Relaxed structures from a DFT study of Sn on Ge's site at the Lomer edge dislocation in Ge (Fd-3m)

They can include metastable forms and reference structures, such as a clean host or a free molecule. Learned potentials proposed many of the starting structures, and made any amorphous part.

The defect in the dipole's cell (Ge559Sn), relaxed in r2SCAN:
560
Lattice="19.962 -20.1924 -2.0262 19.9653 20.1924 1.9898 0 0 16.0607" pbc="T T T"
Ge 20.046 -18.035 -0.018
Ge 22.151 -16.591 -0.021
Ge 18.169 -16.549 -0.018
Ge 20.488 -12.271 -0.018
Ge 24.499 -12.272 -0.024
Ge 16.585 -12.211 -0.015
Ge 12.675 -12.057 0.006
Ge 10.644 -10.757 -0.006
Ge 18.558 -10.793 -0.016
Ge 22.497 -10.822 -0.022
Ge 26.568 -10.85 -0.026
Ge 14.676 -10.742 -0.003
Ge 8.646 -6.769 -0.008
Ge 12.642 -6.768 -0.012
Ge 16.519 -6.604 -0.015
Ge 20.393 -6.492 -0.02
Ge 24.425 -6.455 -0.024
Ge 28.557 -6.311 -0.027
Ge 32.661 -6.311 -0.029
Ge 10.643 -5.471 -0.01
Ge 6.782 -5.262 -0.008
Ge 14.507 -5.262 -0.012
Ge 18.355 -5.054 -0.018
Ge 22.333 -5.035 -0.021
Ge 26.397 -4.961 -0.025
Ge 34.819 -4.961 -0.031
Ge 30.608 -4.78 -0.028
Ge 9.398 -1.309 -0.01
Ge 11.89 -1.309 -0.011
Ge 5.636 -0.821 -0.004
Ge 15.652 -0.819 -0.016
Ge 1.605 -0.745 -0.003
Ge 19.685 -0.745 -0.018
Ge 23.724 -0.695 -0.021
Ge 37.494 -0.694 -0.035
Ge 27.823 -0.577 -0.011
Ge 33.396 -0.575 -0.019
Ge 19.681 -19.444 1.99
Ge 22.332 -15.158 1.987
Ge 18.352 -15.132 1.99
Ge 20.391 -13.699 1.988
Ge 24.422 -13.739 1.983
Ge 16.515 -13.581 1.994
Ge 10.644 -9.419 2
Ge 14.67 -9.407 2.002
Ge 18.559 -9.397 1.991
Ge 22.498 -9.37 1.986
Ge 26.569 -9.346 1.982
Ge 30.608 -9.338 1.98
Ge 8.63 -8.097 2.001
Ge 12.657 -8.096 1.997
Ge 16.594 -7.967 1.997
Ge 20.488 -7.919 1.989
Ge 24.499 -7.922 1.984
Ge 28.582 -7.83 1.981
Ge 10.644 -4.169 1.997
Ge 6.87 -3.9 1.999
Ge 14.421 -3.9 1.995
Ge 18.173 -3.636 1.988
Ge 22.153 -3.601 1.987
Ge 26.263 -3.506 1.988
Ge 34.955 -3.506 1.981
Ge 30.609 -3.25 1.983
Ge 8.872 -2.595 1.998
Ge 12.417 -2.597 1.997
Ge 5.191 -2.217 2.003
Ge 16.098 -2.215 1.992
Ge 20.049 -2.152 1.989
Ge 24.068 -2.114 1.987
Ge 37.148 -2.113 1.972
Ge 28.234 -1.989 1.992
Ge 32.983 -1.989 1.984
Ge 8.274 1.971 2.001
Ge 13.016 1.972 1.994
Ge 4.104 2.113 2.005
Ge 17.186 2.113 1.99
Ge 21.207 2.156 1.987
Ge 25.156 2.217 1.984
Ge 36.062 2.219 1.974
Ge 28.836 2.599 1.98
Ge 32.382 2.598 1.98
Ge 10.644 3.239 1.998
Ge 6.302 3.496 2.001
Ge 14.986 3.495 1.994
Ge 19.101 3.602 1.99
Ge 23.084 3.642 1.987
Ge 26.833 3.904 1.984
Ge 34.384 3.904 1.98
Ge 30.609 4.173 2.021
Ge 8.62 7.826 1.999
Ge 12.672 7.826 1.997
Ge 16.754 7.92 1.993
Ge 20.766 7.921 1.989
Ge 24.668 7.982 1.983
Ge 28.579 8.134 2
Ge 10.645 9.333 1.998
Ge 14.684 9.342 1.995
Ge 18.755 9.369 1.992
Ge 22.695 9.4 1.985
Ge 26.577 9.448 1.993
Ge 24.735 13.588 1.983
Ge 16.831 13.737 1.993
Ge 20.861 13.701 1.989
Ge 22.898 15.137 1.986
Ge 18.92 15.158 1.99
Ge 20.045 -18.036 3.997
Ge 22.15 -16.591 3.994
Ge 18.167 -16.55 3.997
Ge 20.486 -12.272 3.996
Ge 24.498 -12.273 3.991
Ge 16.585 -12.209 4.001
Ge 12.66 -12.079 4.003
Ge 26.567 -10.851 3.989
Ge 10.644 -10.758 4.005
Ge 14.664 -10.757 4.001
Ge 18.558 -10.792 3.999
Ge 22.496 -10.823 3.992
Ge 8.646 -6.765 4.007
Ge 12.642 -6.764 4.003
Ge 16.525 -6.595 4.001
Ge 20.393 -6.492 3.996
Ge 24.423 -6.458 3.993
Ge 28.556 -6.313 3.989
Ge 32.661 -6.313 3.987
Ge 10.643 -5.468 4.005
Ge 6.781 -5.259 4.007
Ge 14.508 -5.259 4.003
Ge 18.36 -5.048 3.998
Ge 22.334 -5.036 3.995
Ge 26.395 -4.966 3.994
Ge 34.821 -4.966 3.987
Ge 30.608 -4.783 3.99
Ge 9.398 -1.309 4.006
Ge 11.891 -1.309 4.005
Ge 5.635 -0.82 4.011
Ge 15.653 -0.819 3.999
Ge 1.603 -0.746 4.013
Ge 19.686 -0.746 3.997
Ge 23.726 -0.696 3.995
Ge 37.492 -0.694 3.98
Ge 27.829 -0.561 3.991
Ge 33.389 -0.56 3.983
Ge 7.864 0.556 4.009
Ge 13.424 0.557 4.002
Ge 3.759 0.695 4.013
Ge 17.529 0.696 3.998
Ge 21.57 0.748 3.994
Ge 25.602 0.82 3.993
Ge 35.616 0.822 3.981
Ge 29.362 1.307 3.987
Ge 31.855 1.307 3.987
Ge 10.645 4.775 4.006
Ge 6.434 4.957 4.009
Ge 14.856 4.957 4.002
Ge 18.922 5.035 3.997
Ge 22.902 5.059 3.994
Ge 26.749 5.268 3.991
Ge 34.469 5.268 3.986
Ge 30.61 5.485 4.007
Ge 8.593 6.307 4.007
Ge 12.697 6.306 4.004
Ge 16.829 6.452 4.001
Ge 20.862 6.493 3.996
Ge 24.737 6.611 3.991
Ge 28.609 6.78 3.992
Ge 32.609 6.781 3.987
Ge 14.686 10.846 4.003
Ge 18.756 10.821 3.999
Ge 22.695 10.796 3.993
Ge 26.584 10.783 3.999
Ge 24.66 12.225 3.995
Ge 16.754 12.27 4.001
Ge 20.765 12.273 3.995
Ge 12.672 12.362 4.004
Ge 19.102 16.592 3.998
Ge 23.082 16.556 3.993
Ge 21.204 18.04 3.994
Ge 19.681 -19.443 6.005
Ge 22.332 -15.157 6.002
Ge 18.352 -15.132 6.005
Ge 20.391 -13.699 6.003
Ge 24.422 -13.739 5.999
Ge 16.515 -13.581 6.008
Ge 10.644 -9.419 6.011
Ge 14.67 -9.407 6
Ge 18.558 -9.397 6.007
Ge 22.496 -9.372 6
Ge 26.568 -9.347 5.997
Ge 30.608 -9.339 5.994
Ge 8.63 -8.097 6.013
Ge 12.657 -8.096 6.009
Ge 16.594 -7.967 6.004
Ge 20.487 -7.92 6.004
Ge 24.497 -7.926 5.999
Ge 28.581 -7.832 5.996
Ge 10.644 -4.169 6.014
Ge 6.869 -3.9 6.015
Ge 14.421 -3.9 6.011
Ge 18.173 -3.636 6.006
Ge 22.154 -3.601 6.002
Ge 26.267 -3.499 5.998
Ge 34.951 -3.5 5.991
Ge 30.61 -3.244 5.995
Ge 8.871 -2.595 6.014
Ge 12.417 -2.597 6.013
Ge 5.191 -2.216 6.019
Ge 16.098 -2.215 6.008
Ge 20.05 -2.152 6.006
Ge 24.069 -2.114 6.002
Ge 37.147 -2.113 5.987
Ge 28.238 -1.975 5.999
Ge 32.98 -1.975 5.991
Ge 8.274 1.972 6.016
Ge 13.016 1.972 6.01
Ge 4.104 2.113 6.02
Ge 17.187 2.113 6.006
Ge 21.208 2.156 6.002
Ge 25.158 2.218 6
Ge 36.06 2.22 5.989
Ge 28.838 2.599 5.995
Ge 32.381 2.598 5.995
Ge 10.644 3.239 6.013
Ge 6.301 3.496 6.016
Ge 14.987 3.495 6.01
Ge 19.102 3.601 6.005
Ge 23.085 3.642 6.002
Ge 26.835 3.904 5.997
Ge 34.382 3.905 5.993
Ge 30.609 4.174 5.995
Ge 8.62 7.825 6.014
Ge 12.672 7.825 6.012
Ge 16.755 7.919 6.008
Ge 20.768 7.92 6.003
Ge 24.668 7.983 5.998
Ge 28.594 8.112 5.997
Ge 10.645 9.332 6.013
Ge 14.685 9.341 6.01
Ge 18.756 9.368 6.006
Ge 22.695 9.402 6
Ge 26.589 9.433 5.998
Ge 24.73 13.597 5.999
Ge 16.832 13.734 6.011
Ge 20.86 13.701 6.004
Ge 22.893 15.144 6.002
Ge 18.919 15.157 6.006
Ge 20.046 -18.035 8.012
Ge 22.151 -16.591 8.009
Ge 18.169 -16.549 8.013
Ge 20.488 -12.271 8.011
Ge 24.499 -12.273 8.006
Ge 16.585 -12.21 8.016
Ge 12.676 -12.057 7.999
Ge 26.568 -10.851 8.005
Ge 10.644 -10.758 8.017
Ge 18.558 -10.793 8.015
Ge 22.497 -10.823 8.008
Ge 14.677 -10.741 8.005
Ge 8.646 -6.769 8.022
Ge 12.642 -6.768 8.018
Ge 16.519 -6.605 8.017
Ge 20.392 -6.492 8.011
Ge 24.423 -6.458 8.005
Ge 28.556 -6.313 8.002
Ge 32.661 -6.313 8
Ge 10.643 -5.472 8.02
Ge 6.782 -5.262 8.022
Ge 14.507 -5.262 8.018
Ge 18.355 -5.054 8.014
Ge 22.333 -5.036 8.01
Ge 26.395 -4.966 8.003
Ge 34.821 -4.966 7.996
Ge 30.608 -4.783 8
Ge 9.398 -1.309 8.021
Ge 11.891 -1.309 8.021
Ge 5.635 -0.82 8.027
Ge 15.653 -0.819 8.015
Ge 1.603 -0.745 8.029
Ge 19.687 -0.745 8.013
Ge 23.726 -0.696 8.01
Ge 37.492 -0.694 7.995
Ge 27.829 -0.561 8.006
Ge 33.389 -0.56 7.999
Ge 7.864 0.556 8.024
Ge 13.424 0.557 8.017
Ge 3.759 0.695 8.028
Ge 17.529 0.696 8.013
Ge 21.57 0.749 8.01
Ge 25.602 0.82 8.008
Ge 35.616 0.822 7.997
Ge 29.362 1.307 8.002
Ge 31.856 1.307 8.002
Ge 10.645 4.775 8.021
Ge 6.434 4.958 8.024
Ge 14.856 4.957 8.017
Ge 18.922 5.035 8.012
Ge 22.901 5.059 8.009
Ge 26.749 5.268 8.003
Ge 34.469 5.268 7.999
Ge 30.61 5.484 7.983
Ge 8.592 6.307 8.022
Ge 12.696 6.306 8.019
Ge 16.829 6.452 8.016
Ge 20.862 6.493 8.011
Ge 24.737 6.611 8.005
Ge 28.609 6.779 8.002
Ge 32.609 6.781 7.998
Ge 14.686 10.845 8.018
Ge 18.758 10.819 8.014
Ge 22.695 10.796 8.008
Ge 26.584 10.784 7.997
Ge 24.66 12.225 8.002
Ge 16.756 12.266 8.016
Ge 20.765 12.273 8.011
Ge 12.672 12.36 8.019
Ge 19.101 16.592 8.014
Ge 23.081 16.556 8.012
Ge 21.204 18.04 8.011
Ge 19.684 -19.443 10.02
Ge 22.333 -15.157 10.017
Ge 18.355 -15.131 10.02
Ge 20.392 -13.698 10.018
Ge 24.423 -13.739 10.014
Ge 16.512 -13.585 10.025
Ge 10.644 -9.423 10.026
Ge 14.663 -9.42 10.025
Ge 18.557 -9.398 10.022
Ge 22.497 -9.371 10.016
Ge 26.569 -9.346 10.012
Ge 30.608 -9.338 10.01
Ge 8.63 -8.1 10.029
Ge 12.657 -8.099 10.025
Ge 16.587 -7.975 10.025
Ge 20.486 -7.92 10.019
Ge 24.498 -7.922 10.014
Ge 28.581 -7.83 10.011
Ge 10.644 -4.171 10.028
Ge 6.87 -3.902 10.03
Ge 14.42 -3.901 10.026
Ge 18.172 -3.638 10.02
Ge 22.153 -3.602 10.017
Ge 26.263 -3.506 10.008
Ge 34.955 -3.505 10.002
Ge 30.609 -3.25 10.007
Ge 8.872 -2.596 10.028
Ge 12.417 -2.598 10.028
Ge 5.191 -2.218 10.034
Ge 16.097 -2.216 10.022
Ge 20.048 -2.153 10.02
Ge 24.068 -2.114 10.017
Ge 37.148 -2.113 10.002
Ge 28.234 -1.988 10.006
Ge 32.982 -1.988 9.999
Ge 8.274 1.972 10.032
Ge 13.016 1.972 10.025
Ge 4.104 2.113 10.036
Ge 17.186 2.114 10.021
Ge 21.207 2.157 10.018
Ge 25.156 2.217 10.016
Ge 36.062 2.219 10.005
Ge 28.835 2.6 10.009
Ge 32.382 2.598 10.009
Ge 10.644 3.239 10.028
Ge 6.302 3.496 10.032
Ge 14.986 3.496 10.025
Ge 19.101 3.602 10.021
Ge 23.083 3.642 10.018
Ge 26.833 3.904 10.009
Ge 34.384 3.904 10.005
Ge 30.609 4.172 9.969
Ge 8.62 7.825 10.03
Ge 12.672 7.825 10.027
Ge 16.755 7.919 10.023
Ge 20.767 7.921 10.018
Ge 24.668 7.982 10.014
Ge 28.579 8.134 9.994
Ge 10.645 9.332 10.028
Ge 14.685 9.342 10.025
Ge 18.756 9.369 10.022
Ge 22.695 9.4 10.016
Ge 26.577 9.449 10.002
Ge 24.735 13.588 10.014
Ge 16.833 13.734 10.022
Ge 20.862 13.7 10.019
Ge 22.898 15.137 10.018
Ge 18.92 15.157 10.02
Ge 30.611 5.567 11.891
Ge 20.059 -18.036 12.027
Ge 22.159 -16.591 12.024
Ge 18.188 -16.548 12.027
Ge 20.486 -12.272 12.027
Ge 24.499 -12.272 12.022
Ge 16.582 -12.212 12.031
Ge 12.653 -12.084 12.033
Ge 10.644 -10.757 12.035
Ge 14.659 -10.763 12.032
Ge 18.556 -10.794 12.03
Ge 22.496 -10.822 12.023
Ge 26.568 -10.85 12.02
Ge 8.646 -6.771 12.037
Ge 12.642 -6.769 12.033
Ge 16.519 -6.604 12.031
Ge 20.392 -6.492 12.026
Ge 24.425 -6.456 12.022
Ge 28.557 -6.311 12.018
Ge 32.661 -6.311 12.016
Ge 10.643 -5.473 12.036
Ge 6.782 -5.263 12.037
Ge 14.506 -5.263 12.033
Ge 18.355 -5.054 12.028
Ge 22.333 -5.035 12.025
Ge 26.397 -4.961 12.02
Ge 34.819 -4.961 12.014
Ge 30.608 -4.78 12.017
Ge 9.399 -1.309 12.036
Ge 11.89 -1.31 12.035
Ge 5.636 -0.821 12.041
Ge 15.652 -0.82 12.029
Ge 1.605 -0.746 12.043
Ge 19.684 -0.746 12.027
Ge 23.724 -0.695 12.024
Ge 37.494 -0.693 12.009
Ge 27.823 -0.575 12.009
Ge 33.395 -0.574 12.001
Ge 7.864 0.556 12.039
Ge 13.423 0.557 12.032
Ge 3.761 0.695 12.043
Ge 17.527 0.696 12.028
Ge 21.567 0.749 12.025
Ge 25.6 0.821 12.025
Ge 35.618 0.823 12.013
Ge 29.359 1.284 12.002
Ge 31.858 1.284 12.002
Ge 10.645 4.775 12.036
Ge 6.435 4.958 12.039
Ge 14.855 4.957 12.032
Ge 18.92 5.036 12.028
Ge 22.899 5.06 12.024
Ge 26.754 5.262 12.019
Ge 34.463 5.263 12.015
Ge 8.593 6.307 12.037
Ge 12.696 6.307 12.034
Ge 16.828 6.453 12.031
Ge 20.861 6.494 12.026
Ge 24.74 6.608 12.022
Ge 28.59 6.806 11.995
Ge 32.629 6.809 11.991
Ge 14.686 10.846 12.033
Ge 18.757 10.821 12.03
Ge 22.697 10.795 12.023
Ge 26.591 10.771 12.021
Ge 24.667 12.217 12.023
Ge 16.755 12.269 12.031
Ge 20.766 12.272 12.026
Ge 12.672 12.362 12.034
Ge 19.102 16.592 12.028
Ge 23.083 16.554 12.025
Ge 21.205 18.039 12.025
Ge 19.684 -19.443 14.034
Ge 22.333 -15.157 14.033
Ge 18.355 -15.131 14.036
Ge 20.393 -13.698 14.034
Ge 24.423 -13.739 14.029
Ge 16.512 -13.585 14.038
Ge 10.644 -9.423 14.045
Ge 14.663 -9.419 14.039
Ge 18.557 -9.398 14.037
Ge 22.497 -9.37 14.031
Ge 26.569 -9.346 14.028
Ge 30.608 -9.337 14.025
Ge 8.63 -8.1 14.045
Ge 12.657 -8.099 14.042
Ge 16.587 -7.975 14.038
Ge 20.486 -7.92 14.034
Ge 24.498 -7.922 14.029
Ge 28.581 -7.83 14.026
Ge 10.644 -4.171 14.043
Ge 6.87 -3.902 14.045
Ge 14.42 -3.901 14.041
Ge 18.172 -3.637 14.035
Ge 22.153 -3.601 14.032
Ge 26.267 -3.498 14.028
Ge 34.951 -3.499 14.022
Ge 30.61 -3.244 14.025
Ge 8.872 -2.596 14.043
Ge 12.417 -2.598 14.043
Ge 5.191 -2.217 14.048
Ge 16.097 -2.216 14.037
Ge 20.048 -2.153 14.035
Ge 24.068 -2.113 14.032
Ge 37.148 -2.112 14.017
Ge 28.237 -1.974 14.029
Ge 32.98 -1.974 14.021
Ge 8.276 1.972 14.046
Ge 13.014 1.972 14.04
Ge 17.18 2.113 14.036
Ge 21.193 2.156 14.032
Ge 25.131 2.221 14.031
Ge 36.086 2.223 14.019
Ge 28.752 2.493 14.025
Ge 32.464 2.491 14.025
Ge 10.644 3.239 14.043
Ge 6.305 3.496 14.046
Ge 14.983 3.496 14.04
Ge 19.093 3.602 14.036
Ge 23.064 3.644 14.033
Ge 26.817 3.894 14.027
Ge 34.398 3.895 14.023
Sn 30.608 4.205 14.024
Ge 8.62 7.826 14.045
Ge 12.672 7.826 14.042
Ge 16.755 7.919 14.039
Ge 20.768 7.921 14.034
Ge 24.67 7.98 14.029
Ge 28.601 8.106 14.027
Ge 10.645 9.333 14.043
Ge 14.685 9.342 14.041
Ge 18.756 9.369 14.037
Ge 22.697 9.4 14.031
Ge 26.594 9.428 14.028
Ge 24.735 13.588 14.029
Ge 16.831 13.737 14.039
Ge 20.861 13.7 14.034
Ge 22.898 15.137 14.032
Ge 18.92 15.158 14.035
Ge 4.11 2.113 14.05
Ge 13.423 0.557 16.047
Ge 17.527 0.696 16.043
Ge 21.567 0.749 16.039
Ge 25.6 0.821 16.037
Ge 35.618 0.823 16.025
Ge 29.359 1.283 16.048
Ge 31.858 1.283 16.048
Ge 14.855 4.958 16.047
Ge 18.92 5.036 16.043
Ge 22.899 5.061 16.04
Ge 26.754 5.262 16.036
Ge 34.464 5.263 16.032
Ge 12.696 6.307 16.05
Ge 16.828 6.453 16.047
Ge 20.861 6.495 16.043
Ge 24.74 6.607 16.035
Ge 14.686 10.846 16.048
Ge 18.757 10.821 16.045
Ge 22.696 10.795 16.038
Ge 26.591 10.771 16.035
Ge 24.666 12.217 16.036
Ge 16.755 12.27 16.046
Ge 20.766 12.273 16.041
Ge 12.672 12.362 16.05
Ge 19.101 16.592 16.043
Ge 23.083 16.554 16.04
Ge 21.205 18.039 16.04
Ge 7.864 0.556 16.054
Ge 3.761 0.695 16.058
Ge 10.645 4.775 16.051
Ge 6.435 4.958 16.055
Ge 8.593 6.307 16.053
Ge 28.591 6.806 16.059
Ge 32.627 6.808 16.055
Ge 30.61 5.562 16.156
